Relaxed point defects in CaNb2O4 (Pbcn)

Each is one defect in a periodic cell, named by the atoms that it adds and removes. Nearby atoms may have rearranged, and its site needn't be the most stable one. Unless it was free, the lattice is the bulk crystal's, which may come from another functional.

Ca in place of one Nb atom (Ca17Nb31O64, charge -3), loosely relaxed in r2SCAN:
112
Lattice="0 -11.687 0 0 -5.8435 10.1815 -11.8403 0 0" pbc="T T T"
O -4.322 -9.459 0.362
O -1.679 -9.475 0.361
O -4.247 -6.549 0.358
O -1.605 -6.533 0.369
O -4.326 -3.616 0.364
O -1.686 -3.625 0.356
O -4.244 -0.702 0.356
O -1.61 -0.696 0.361
Nb -8.867 -9.498 0.463
Nb -8.898 -6.581 0.477
Nb -8.881 -3.666 0.48
Nb -8.906 -0.744 0.474
Ca -11.759 -10.614 1.303
Ca -5.969 -7.705 1.291
Ca -11.826 -4.769 1.273
Ca -5.952 -1.869 1.253
O -10.338 -12.469 2.106
O -7.588 -12.486 2.128
Nb -2.955 -12.417 2.057
Nb -2.972 -9.499 2.055
O -7.434 -9.354 2.113
O -10.204 -9.347 2.118
Nb -2.962 -6.574 2.056
Nb -2.97 -3.651 2.059
O -10.283 -6.509 2.157
O -7.586 -6.508 2.17
O -10.185 -3.646 2.179
O -7.494 -3.645 2.156
O -4.243 -10.973 2.903
O -1.609 -10.983 2.909
O -4.319 -8.062 2.908
O -1.692 -8.052 2.903
O -4.248 -5.126 2.906
O -1.604 -5.145 2.912
O -4.323 -2.222 2.912
O -1.681 -2.202 2.908
Ca -8.907 -10.947 3.032
Nb -8.868 -8.012 3.025
Nb -8.897 -5.109 3.018
Nb -8.881 -2.201 3.029
Ca -11.768 -12.725 3.82
Ca -6.023 -9.9 3.807
Ca -11.806 -6.953 3.8
Ca -5.96 -3.981 3.818
Nb -2.966 -13.864 4.603
Nb -2.959 -10.94 4.601
Nb -2.98 -8.023 4.602
Nb -2.958 -5.1 4.602
O -10.181 -13.957 4.748
O -7.5 -13.947 4.722
O -10.167 -8.065 4.745
O -7.502 -8.056 4.729
O -10.266 -5.164 4.716
O -7.596 -5.155 4.726
O -10.32 -11.028 4.821
O -7.558 -11.008 4.87
O -4.242 -12.39 5.445
O -4.335 -9.455 5.449
O -1.689 -9.464 5.45
O -1.609 -12.373 5.458
O -4.252 -6.546 5.451
O -1.6 -6.536 5.451
O -4.327 -3.61 5.452
O -1.682 -3.628 5.451
Nb -8.904 -12.448 5.589
Nb -8.873 -9.511 5.588
Nb -8.893 -6.593 5.571
Nb -8.872 -3.674 5.572
Ca -5.964 -13.495 6.353
Ca -11.823 -10.606 6.387
Ca -5.953 -7.722 6.354
Ca -11.82 -4.775 6.354
Nb -2.975 -15.34 7.147
Nb -2.959 -12.419 7.148
Nb -2.978 -9.497 7.147
Nb -2.96 -6.575 7.147
O -10.171 -15.319 7.273
O -7.5 -15.306 7.259
O -10.289 -12.389 7.296
O -7.593 -12.394 7.313
O -10.185 -9.466 7.306
O -7.494 -9.457 7.286
O -7.596 -6.554 7.274
O -10.268 -6.544 7.256
O -4.33 -13.909 7.997
O -1.685 -13.898 7.993
O -4.25 -10.977 7.993
O -1.613 -10.989 8.012
O -4.33 -8.066 8.002
O -1.684 -8.05 7.994
O -4.248 -5.128 7.996
O -1.601 -5.144 7.997
Nb -8.877 -13.87 8.124
Nb -8.903 -10.954 8.125
Nb -8.875 -8.039 8.124
Nb -8.895 -5.114 8.115
Ca -5.957 -15.667 8.919
Ca -11.828 -12.761 8.921
Ca -5.955 -9.851 8.919
Ca -11.813 -6.909 8.931
Nb -2.954 -16.788 9.695
Nb -2.973 -13.867 9.695
Nb -2.961 -10.946 9.696
Nb -2.974 -8.022 9.692
O -10.277 -16.838 9.764
O -7.599 -16.84 9.797
O -10.178 -13.898 9.806
O -7.486 -13.894 9.78
O -10.28 -10.999 9.808
O -7.6 -10.991 9.822
O -10.189 -8.095 9.803
O -7.491 -8.104 9.789

Ca in place of one Nb atom (Ca17Nb31O64, charge -2, atomic moments summing to 0.8 μB), loosely relaxed in r2SCAN:
112
Lattice="0 -11.687 0 0 -5.8435 10.1815 -11.8403 0 0" pbc="T T T"
O -4.319 -9.456 0.36
O -1.673 -9.47 0.359
O -4.24 -6.545 0.355
O -1.595 -6.532 0.367
O -4.324 -3.613 0.363
O -1.68 -3.621 0.354
O -4.239 -0.698 0.353
O -1.601 -0.691 0.362
Nb -8.86 -9.494 0.463
Nb -8.89 -6.582 0.479
Nb -8.877 -3.673 0.479
Nb -8.903 -0.759 0.47
Ca -5.932 -1.869 1.248
Ca -11.775 -10.599 1.292
Ca -5.95 -7.698 1.282
Ca -11.831 -4.771 1.27
O -10.302 -12.489 2.114
O -7.606 -12.507 2.122
Nb -2.951 -12.415 2.055
Nb -2.968 -9.497 2.054
O -10.177 -9.352 2.113
O -7.445 -9.347 2.114
Nb -2.955 -6.573 2.055
Nb -2.966 -3.65 2.057
O -10.263 -6.517 2.164
O -7.587 -6.514 2.174
O -10.172 -3.655 2.183
O -7.505 -3.648 2.163
O -4.241 -10.971 2.903
O -1.599 -10.982 2.908
O -4.318 -8.062 2.908
O -1.685 -8.052 2.901
O -4.242 -5.127 2.903
O -1.596 -5.144 2.911
O -4.321 -2.221 2.91
O -1.677 -2.203 2.905
Ca -8.893 -10.941 3.027
Nb -8.86 -8.008 3.021
Nb -8.89 -5.114 3.026
Nb -8.877 -2.216 3.015
Ca -11.783 -12.743 3.815
Ca -5.998 -9.878 3.817
Ca -11.809 -6.949 3.807
Ca -5.944 -3.988 3.818
Nb -2.963 -13.862 4.601
Nb -2.953 -10.939 4.6
Nb -2.973 -8.02 4.6
Nb -2.951 -5.098 4.601
O -10.162 -13.935 4.742
O -7.499 -13.938 4.719
O -10.156 -8.071 4.738
O -7.501 -8.064 4.73
O -10.256 -5.162 4.719
O -7.592 -5.154 4.731
O -10.275 -11.03 4.84
O -7.566 -11.004 4.874
O -4.237 -12.387 5.445
O -4.331 -9.453 5.449
O -1.683 -9.461 5.446
O -4.244 -6.542 5.448
O -1.593 -6.534 5.45
O -1.676 -3.623 5.447
O -1.598 -12.372 5.454
O -4.324 -3.608 5.452
Nb -8.888 -12.439 5.61
Nb -8.866 -9.514 5.599
Nb -8.888 -6.594 5.573
Nb -8.865 -3.671 5.573
Ca -5.942 -13.509 6.354
Ca -11.828 -10.6 6.382
Ca -5.937 -7.702 6.356
Ca -11.823 -4.772 6.355
Nb -2.968 -15.339 7.145
Nb -2.951 -12.419 7.145
Nb -2.972 -9.496 7.144
Nb -2.952 -6.575 7.145
O -10.162 -15.32 7.272
O -7.498 -15.311 7.261
O -10.26 -12.397 7.296
O -7.59 -12.403 7.314
O -10.172 -9.471 7.303
O -7.498 -9.457 7.288
O -7.596 -6.554 7.276
O -10.26 -6.545 7.258
O -4.324 -13.908 7.997
O -1.678 -13.898 7.991
O -4.242 -10.978 7.99
O -1.602 -10.988 8.008
O -4.326 -8.065 8.002
O -1.678 -8.052 7.991
O -4.24 -5.129 7.993
O -1.593 -5.144 7.998
Nb -8.868 -13.879 8.126
Nb -8.893 -10.956 8.131
Nb -8.871 -8.038 8.123
Nb -8.891 -5.115 8.118
Ca -5.943 -15.683 8.918
Ca -11.826 -12.765 8.917
Ca -5.939 -9.852 8.911
Ca -11.819 -6.911 8.926
Nb -2.947 -16.786 9.693
Nb -2.967 -13.866 9.693
Nb -2.953 -10.944 9.693
Nb -2.969 -8.02 9.691
O -10.264 -16.839 9.78
O -7.599 -16.843 9.805
O -10.163 -13.902 9.805
O -7.491 -13.9 9.784
O -10.268 -11.004 9.809
O -7.592 -10.992 9.825
O -10.18 -8.096 9.801
O -7.5 -8.101 9.794

Ca in place of one O atom (Ca17Nb32O63, charge +2), loosely relaxed in r2SCAN:
112
Lattice="0 -11.687 0 0 -5.8435 10.1815 -11.8403 0 0" pbc="T T T"
O -1.661 -9.434 0.327
O -4.227 -6.526 0.336
O -1.588 -6.503 0.347
O -4.331 -3.586 0.312
O -1.711 -3.573 0.319
O -4.244 -0.664 0.319
O -4.306 -9.429 0.351
O -1.621 -0.658 0.391
Nb -8.807 -9.532 0.495
Nb -8.829 -6.605 0.473
Nb -8.859 -3.682 0.473
Nb -8.882 -0.766 0.481
Ca -11.832 -4.608 1.121
Ca -5.917 -1.844 1.22
Ca -11.82 -10.467 1.348
Ca -5.878 -7.702 1.277
Nb -2.972 -12.394 2.036
Nb -2.942 -9.473 2.037
Nb -2.929 -6.561 2.028
Nb -2.992 -3.636 2.016
O -10.176 -6.571 2.123
O -10.224 -12.395 2.159
O -7.592 -12.421 2.176
O -10.094 -9.46 2.205
O -7.467 -9.484 2.2
O -7.559 -6.562 2.196
O -10.144 -3.649 2.181
O -7.504 -3.632 2.158
O -1.571 -5.087 2.842
O -1.586 -10.988 2.888
O -4.213 -10.937 2.9
O -4.269 -8.048 2.915
O -1.616 -8.037 2.865
O -4.216 -5.135 2.887
O -4.344 -2.21 2.883
O -1.712 -2.207 2.852
Nb -8.863 -10.974 3.034
Nb -8.831 -8.04 3.035
Nb -8.865 -5.127 3.024
Nb -8.852 -2.21 3.025
Ca -0.006 -6.637 3.563
Ca -11.823 -12.854 3.707
Ca -5.916 -4.014 3.797
Ca -5.899 -9.853 3.861
Nb -2.985 -13.856 4.566
Nb -2.908 -10.934 4.583
Nb -2.891 -8.018 4.576
Nb -2.913 -5.085 4.569
O -10.15 -13.938 4.728
O -7.498 -13.945 4.712
O -10.237 -11.029 4.697
O -7.588 -11.009 4.737
O -7.504 -8.092 4.74
O -10.242 -5.161 4.712
O -7.585 -5.176 4.727
O -4.224 -12.357 5.423
O -1.585 -12.425 5.402
O -4.245 -9.431 5.442
O -4.165 -6.545 5.418
O -1.46 -6.522 5.433
O -4.31 -3.616 5.429
O -1.679 -3.585 5.399
O -1.538 -9.503 5.458
Nb -8.869 -12.463 5.567
Nb -8.882 -9.532 5.553
Nb -8.9 -6.61 5.553
Nb -8.845 -3.688 5.571
Ca -5.898 -13.521 6.334
Ca -5.896 -7.609 6.334
Ca -11.825 -4.613 6.341
Ca -11.818 -11.109 6.359
Ca -11.833 -8.098 6.356
Nb -2.957 -15.322 7.119
Nb -2.942 -12.411 7.124
Nb -2.913 -9.491 7.135
Nb -2.905 -6.545 7.128
O -10.265 -9.541 7.215
O -7.554 -9.474 7.245
O -10.335 -6.56 7.25
O -10.119 -15.32 7.294
O -7.493 -15.349 7.258
O -10.225 -12.471 7.292
O -7.585 -12.406 7.267
O -7.64 -6.599 7.271
O -4.272 -8.042 7.95
O -4.309 -13.897 7.976
O -1.666 -13.883 7.963
O -4.213 -10.953 7.954
O -1.573 -10.994 7.999
O -1.567 -8.002 7.997
O -4.213 -5.122 7.958
O -1.567 -5.106 7.988
Nb -8.818 -13.906 8.126
Nb -8.895 -10.983 8.108
Nb -8.92 -8.067 8.108
Nb -8.888 -5.135 8.123
Ca -5.91 -15.706 8.906
Ca -5.926 -9.85 8.853
Ca -11.805 -12.879 9.013
Ca -11.805 -6.703 9.127
Nb -2.943 -16.754 9.673
Nb -2.963 -13.844 9.668
Nb -2.95 -10.926 9.663
Nb -2.966 -7.985 9.663
O -7.581 -16.878 9.807
O -10.23 -16.823 9.847
O -10.09 -13.95 9.841
O -7.455 -13.945 9.808
O -10.219 -11.038 9.805
O -7.588 -10.986 9.792
O -10.191 -8.092 9.829
O -7.538 -8.094 9.78

Ca in place of one O atom (Ca17Nb32O63, charge -2), loosely relaxed in r2SCAN:
112
Lattice="0 -11.687 0 0 -5.8435 10.1815 -11.8403 0 0" pbc="T T T"
O -1.566 -0.743 0.345
O -4.308 -9.48 0.406
O -1.631 -9.492 0.357
O -4.24 -6.595 0.401
O -1.588 -6.55 0.394
O -4.363 -3.642 0.38
O -1.709 -3.646 0.35
O -4.239 -0.715 0.37
Nb -8.842 -9.498 0.475
Nb -8.879 -6.569 0.488
Nb -8.856 -3.649 0.484
Nb -8.852 -0.732 0.459
Ca -11.801 -10.825 1.084
Ca -11.827 -4.703 1.207
Ca -5.935 -7.708 1.343
Ca -5.918 -1.871 1.268
O -10.251 -12.423 2.095
Nb -2.933 -12.43 2.056
O -10.239 -9.504 2.137
Nb -2.907 -9.514 2.071
Nb -2.921 -6.606 2.08
Nb -2.997 -3.673 2.055
O -7.558 -12.394 2.153
O -7.468 -9.405 2.162
O -10.261 -6.511 2.157
O -7.61 -6.538 2.195
O -10.166 -3.604 2.184
O -7.487 -3.615 2.158
O -4.206 -10.98 2.908
O -1.483 -11.014 2.923
O -4.272 -8.101 2.941
O -4.244 -5.177 2.917
O -1.59 -5.12 2.901
O -1.704 -2.262 2.883
O -4.338 -2.231 2.92
Nb -8.896 -10.981 3.012
O -1.546 -8.063 2.96
Nb -8.888 -8.05 3.043
Nb -8.883 -5.083 3.023
Nb -8.846 -2.154 3.012
Ca -11.821 -12.922 3.773
Ca -5.947 -9.893 3.821
Ca -11.814 -6.52 3.819
Ca -5.926 -3.978 3.817
Ca -11.713 -9.543 3.898
Nb -2.976 -13.883 4.607
Nb -2.926 -10.979 4.614
Nb -2.918 -8.047 4.627
Nb -2.956 -5.115 4.616
O -10.159 -13.922 4.724
O -7.465 -13.924 4.663
O -7.645 -10.955 4.744
O -10.273 -7.997 4.729
O -7.5 -8.021 4.675
O -10.255 -5.074 4.732
O -7.591 -5.119 4.714
O -4.252 -12.406 5.441
O -4.306 -9.48 5.445
O -4.228 -6.587 5.448
O -1.59 -12.425 5.465
Nb -9.044 -12.3 5.547
O -1.576 -9.541 5.487
O -1.569 -6.531 5.486
O -4.333 -3.635 5.46
O -1.675 -3.642 5.451
Nb -8.895 -9.467 5.632
Nb -8.894 -6.545 5.561
Nb -8.84 -3.61 5.563
Ca -5.994 -13.473 6.343
Ca -5.95 -7.727 6.335
Ca -11.813 -4.698 6.446
Ca -11.79 -10.792 6.631
Nb -2.979 -15.368 7.15
Nb -2.964 -12.459 7.147
Nb -2.969 -9.545 7.146
O -7.469 -15.251 7.25
Nb -2.957 -6.606 7.152
O -7.572 -6.519 7.247
O -10.125 -15.271 7.283
O -7.619 -12.324 7.264
O -10.2 -9.396 7.345
O -7.472 -9.427 7.298
O -10.235 -6.487 7.26
O -10.3 -12.385 7.352
O -4.348 -13.943 8.011
O -1.675 -13.934 7.996
O -4.265 -11.019 7.99
O -4.343 -8.106 7.996
O -1.692 -8.109 7.991
O -4.249 -5.163 8.004
O -1.583 -5.179 8.015
Nb -8.846 -13.826 8.118
O -1.624 -11.042 8.075
Nb -8.892 -10.903 8.125
Nb -8.845 -7.996 8.123
Nb -8.843 -5.075 8.099
Ca -11.822 -7.032 8.815
Ca -5.896 -15.633 8.91
Ca -5.93 -9.847 8.905
Ca -0.002 -12.874 9.006
O -10.208 -16.835 9.739
Nb -2.941 -16.808 9.698
Nb -2.966 -13.896 9.706
Nb -2.983 -10.983 9.707
Nb -2.993 -8.05 9.687
O -7.557 -16.806 9.804
O -10.127 -13.91 9.831
O -7.477 -13.885 9.819
O -10.258 -10.983 9.815
O -7.588 -10.976 9.834
O -10.148 -8.051 9.823
O -7.475 -8.07 9.802

Ca in place of one O atom (Ca17Nb32O63, charge +1, atomic moments summing to 0.9 μB), loosely relaxed in r2SCAN:
112
Lattice="0 -11.687 0 0 -5.8435 10.1815 -11.8403 0 0" pbc="T T T"
O -1.663 -9.442 0.331
O -4.228 -6.534 0.342
O -1.588 -6.511 0.35
O -4.324 -3.59 0.32
O -1.703 -3.584 0.324
O -4.242 -0.674 0.324
O -4.307 -9.437 0.351
O -1.619 -0.664 0.392
Nb -8.807 -9.522 0.493
Nb -8.826 -6.592 0.463
Nb -8.854 -3.669 0.469
Nb -8.885 -0.754 0.478
Ca -11.814 -4.622 1.137
Ca -5.928 -1.839 1.232
Ca -5.894 -7.717 1.284
Ca -11.807 -10.468 1.35
Nb -2.97 -12.399 2.039
Nb -2.944 -9.48 2.04
Nb -2.928 -6.565 2.032
Nb -2.985 -3.641 2.021
O -10.194 -6.528 2.088
O -10.23 -12.378 2.158
O -7.596 -12.401 2.174
O -7.46 -9.498 2.188
O -10.102 -9.432 2.192
O -7.541 -6.53 2.172
O -10.144 -3.627 2.173
O -7.492 -3.612 2.152
O -1.569 -5.097 2.848
O -1.587 -10.991 2.891
O -4.216 -10.943 2.905
O -4.269 -8.053 2.916
O -1.62 -8.044 2.868
O -4.213 -5.138 2.891
O -4.337 -2.216 2.886
O -1.705 -2.209 2.858
Nb -8.87 -10.944 3.043
Nb -8.839 -7.991 3.023
Nb -8.862 -5.112 3.008
Nb -8.85 -2.194 3.021
Ca -11.815 -6.664 3.562
Ca -11.812 -12.842 3.713
Ca -5.924 -4.02 3.795
Ca -5.924 -9.852 3.86
Nb -2.979 -13.862 4.571
Nb -2.91 -10.939 4.586
Nb -2.893 -8.024 4.58
Nb -2.91 -5.092 4.572
O -10.15 -13.934 4.722
O -7.491 -13.945 4.706
O -10.252 -11.043 4.707
O -7.585 -11.025 4.719
O -7.524 -8.085 4.741
O -7.588 -5.171 4.72
O -10.259 -5.141 4.692
O -4.223 -12.366 5.427
O -1.585 -12.425 5.409
O -4.247 -9.437 5.444
O -4.167 -6.552 5.422
O -1.463 -6.533 5.433
O -4.307 -3.622 5.43
O -1.675 -3.593 5.406
O -1.543 -9.507 5.46
Nb -8.939 -6.615 5.528
Nb -8.866 -12.461 5.564
Nb -8.886 -9.534 5.589
Nb -8.848 -3.688 5.562
Ca -5.906 -13.528 6.331
Ca -11.796 -8.118 6.341
Ca -5.923 -7.613 6.334
Ca -11.816 -4.637 6.338
Ca -11.801 -11.101 6.364
Nb -2.955 -15.327 7.123
Nb -2.942 -12.416 7.129
Nb -2.912 -9.495 7.137
Nb -2.904 -6.552 7.129
O -10.363 -6.55 7.248
O -7.491 -15.352 7.25
O -10.126 -15.317 7.287
O -10.225 -12.475 7.294
O -7.579 -12.411 7.265
O -10.277 -9.556 7.264
O -7.529 -9.473 7.267
O -7.649 -6.597 7.264
O -4.31 -13.902 7.977
O -1.664 -13.886 7.969
O -4.212 -10.957 7.961
O -1.575 -10.999 8.002
O -4.27 -8.046 7.953
O -1.567 -8.008 7.993
O -4.213 -5.126 7.962
O -1.569 -5.111 7.99
Nb -8.817 -13.908 8.12
Nb -8.887 -10.983 8.113
Nb -8.916 -8.069 8.103
Nb -8.895 -5.136 8.113
Ca -5.919 -15.706 8.903
Ca -5.926 -9.839 8.862
Ca -11.796 -12.867 9.011
Ca -11.798 -6.711 9.122
Nb -2.943 -16.762 9.677
Nb -2.963 -13.849 9.671
Nb -2.948 -10.933 9.669
Nb -2.96 -7.993 9.668
O -7.583 -16.875 9.799
O -10.239 -16.815 9.842
O -10.09 -13.945 9.833
O -7.447 -13.945 9.797
O -10.221 -11.029 9.8
O -7.577 -10.979 9.793
O -10.192 -8.087 9.829
O -7.526 -8.083 9.782

Ca in place of one O atom (Ca17Nb32O63, charge -1, atomic moments summing to 0.7 μB), loosely relaxed in r2SCAN:
112
Lattice="0 -11.687 0 0 -5.8435 10.1815 -11.8403 0 0" pbc="T T T"
O -1.712 -3.648 0.348
O -1.579 -0.744 0.337
O -4.295 -9.483 0.396
O -1.638 -9.498 0.35
O -4.233 -6.597 0.394
O -1.599 -6.551 0.381
O -4.349 -3.639 0.371
O -4.231 -0.717 0.368
Nb -8.845 -9.496 0.478
Nb -8.88 -6.565 0.491
Nb -8.856 -3.647 0.488
Nb -8.852 -0.729 0.464
Ca -11.797 -10.829 1.081
Ca -11.819 -4.703 1.207
Ca -5.942 -7.699 1.343
Ca -5.927 -1.865 1.274
O -10.254 -12.422 2.098
Nb -2.932 -12.443 2.053
O -10.25 -9.496 2.135
Nb -2.908 -9.519 2.064
Nb -2.921 -6.608 2.076
Nb -2.996 -3.682 2.055
O -7.563 -12.387 2.163
O -7.479 -9.404 2.17
O -10.265 -6.507 2.16
O -7.613 -6.535 2.198
O -10.168 -3.602 2.188
O -7.488 -3.612 2.162
O -4.194 -10.984 2.906
O -1.499 -11.015 2.914
O -4.26 -8.103 2.931
O -4.24 -5.178 2.914
O -1.595 -5.124 2.897
O -1.707 -2.266 2.881
O -4.327 -2.235 2.914
Nb -8.909 -10.974 3.014
O -1.553 -8.065 2.956
Nb -8.893 -8.043 3.045
Nb -8.886 -5.081 3.027
Nb -8.848 -2.154 3.016
Ca -11.815 -12.93 3.776
Ca -5.954 -9.903 3.819
Ca -11.811 -6.515 3.827
Ca -5.934 -3.984 3.819
Ca -11.711 -9.547 3.897
Nb -2.977 -13.896 4.606
Nb -2.926 -10.988 4.614
Nb -2.92 -8.05 4.624
Nb -2.957 -5.122 4.613
O -10.157 -13.924 4.732
O -7.465 -13.921 4.668
O -7.654 -10.955 4.744
O -10.274 -7.994 4.731
O -7.502 -8.016 4.674
O -10.255 -5.072 4.737
O -7.593 -5.121 4.719
O -4.241 -12.412 5.442
O -4.292 -9.489 5.441
O -4.222 -6.59 5.448
O -1.604 -12.436 5.462
O -1.591 -9.54 5.484
O -1.58 -6.537 5.484
O -4.326 -3.642 5.459
O -1.681 -3.65 5.45
Nb -9.038 -12.31 5.554
Nb -8.891 -9.458 5.627
Nb -8.894 -6.545 5.566
Nb -8.838 -3.611 5.57
Ca -5.997 -13.475 6.346
Ca -5.958 -7.72 6.335
Ca -11.803 -4.689 6.454
Ca -11.776 -10.785 6.623
Nb -2.979 -15.371 7.149
Nb -2.963 -12.461 7.151
Nb -2.969 -9.543 7.152
Nb -2.955 -6.604 7.152
O -10.122 -15.267 7.29
O -7.467 -15.251 7.255
O -7.616 -12.32 7.267
O -10.194 -9.392 7.342
O -7.474 -9.421 7.295
O -10.232 -6.484 7.263
O -7.573 -6.514 7.251
O -10.293 -12.383 7.352
O -4.335 -13.941 8.005
O -1.681 -13.935 7.995
O -4.256 -11.017 7.991
O -4.329 -8.1 7.987
O -1.7 -8.106 7.993
O -4.243 -5.161 8.003
O -1.595 -5.177 8.011
Nb -8.841 -13.825 8.122
O -1.632 -11.037 8.061
Nb -8.891 -10.897 8.126
Nb -8.842 -7.991 8.128
Nb -8.842 -5.071 8.104
Ca -11.812 -7.038 8.81
Ca -5.903 -15.636 8.909
Ca -5.938 -9.847 8.904
Ca -11.833 -12.876 8.998
O -10.207 -16.832 9.741
Nb -2.943 -16.813 9.696
Nb -2.964 -13.899 9.704
Nb -2.982 -10.984 9.707
Nb -2.989 -8.052 9.689
O -7.559 -16.803 9.81
O -10.125 -13.907 9.832
O -7.477 -13.883 9.825
O -10.256 -10.98 9.813
O -7.589 -10.973 9.837
O -7.474 -8.066 9.807
O -10.146 -8.048 9.825

Nb in place of one Ca atom (Ca15Nb33O64, charge +1, atomic moments summing to 1.8 μB), loosely relaxed in r2SCAN:
112
Lattice="0 -11.687 0 0 -5.8435 10.1815 -11.8403 0 0" pbc="T T T"
O -4.272 -9.465 0.382
O -1.536 -9.517 0.448
O -4.216 -6.567 0.364
O -1.578 -6.528 0.381
O -4.324 -3.604 0.376
O -1.685 -3.622 0.371
O -4.209 -0.689 0.374
O -1.498 -0.667 0.441
Nb -8.905 -9.512 0.455
Nb -8.903 -6.591 0.469
Nb -8.874 -3.671 0.468
Nb -8.906 -0.752 0.457
Nb -0.007 -10.77 1.269
Ca -5.923 -7.669 1.267
Ca -0.007 -4.775 1.269
Ca -5.923 -1.815 1.268
O -10.353 -12.363 2.099
Nb -2.946 -12.424 2.083
O -10.312 -9.526 2.096
Nb -2.946 -9.496 2.086
Nb -2.947 -6.577 2.072
Nb -2.975 -3.657 2.073
O -7.644 -12.39 2.167
O -7.58 -9.478 2.159
O -7.635 -6.58 2.177
O -10.271 -6.541 2.161
O -10.164 -3.636 2.171
O -7.527 -3.617 2.165
O -4.23 -10.975 2.91
O -1.563 -10.983 2.91
O -4.326 -8.073 2.911
O -1.689 -8.048 2.936
O -4.246 -5.139 2.91
O -1.601 -5.142 2.928
O -4.333 -2.219 2.921
O -1.688 -2.217 2.925
Nb -8.953 -10.962 3.005
Nb -8.933 -8.046 3.006
Nb -8.901 -5.118 3.014
Nb -8.897 -2.196 3.011
Ca -0.018 -12.756 3.849
Ca -5.946 -9.857 3.797
Ca -0.017 -6.901 3.828
Ca -5.929 -3.993 3.816
Nb -2.979 -13.866 4.621
Nb -2.956 -10.938 4.623
Nb -2.984 -8.02 4.621
Nb -2.961 -5.098 4.617
O -10.168 -13.921 4.718
O -7.523 -13.914 4.699
O -10.277 -11.007 4.716
O -7.641 -10.989 4.689
O -10.188 -8.072 4.724
O -7.544 -8.094 4.687
O -10.252 -5.155 4.708
O -7.61 -5.155 4.707
O -4.241 -12.384 5.468
O -1.606 -12.37 5.478
O -4.344 -9.457 5.463
O -1.696 -9.46 5.465
O -4.246 -6.537 5.469
O -1.607 -6.532 5.472
O -4.333 -3.611 5.478
O -1.69 -3.617 5.458
Nb -8.903 -12.434 5.557
Nb -8.892 -9.514 5.557
Nb -8.899 -6.595 5.555
Nb -8.869 -3.667 5.559
Ca -5.928 -7.704 6.346
Ca -0.001 -4.752 6.349
Ca -5.917 -13.547 6.373
Ca -0.014 -10.594 6.369
Nb -2.958 -15.342 7.165
O -10.242 -12.39 7.25
Nb -2.95 -12.425 7.169
O -7.518 -9.467 7.244
Nb -2.98 -9.497 7.163
Nb -2.948 -6.576 7.165
O -10.244 -6.541 7.244
O -10.151 -15.319 7.258
O -7.508 -15.313 7.259
O -7.606 -12.395 7.253
O -10.157 -9.476 7.265
O -7.607 -6.555 7.256
O -4.304 -13.924 8.038
O -1.662 -13.902 8.001
O -4.238 -10.986 8.017
O -1.598 -10.986 8.016
O -4.326 -8.059 8.023
O -1.683 -8.064 8.004
O -1.575 -5.151 8.007
O -4.207 -5.132 8.034
Nb -8.867 -13.878 8.103
Nb -8.888 -10.957 8.106
Nb -8.871 -8.036 8.104
Nb -8.893 -5.111 8.1
Ca -5.909 -15.702 8.931
Ca -11.827 -12.743 8.9
Ca -5.926 -9.837 8.91
Ca -11.828 -6.913 8.878
Nb -2.897 -16.792 9.719
Nb -2.917 -13.876 9.719
Nb -2.947 -10.948 9.711
Nb -2.954 -8.025 9.712
O -10.289 -16.841 9.813
O -7.62 -16.832 9.814
O -10.162 -13.905 9.787
O -7.523 -13.93 9.812
O -10.25 -10.998 9.796
O -7.603 -10.996 9.813
O -10.163 -8.076 9.798
O -7.516 -8.075 9.803
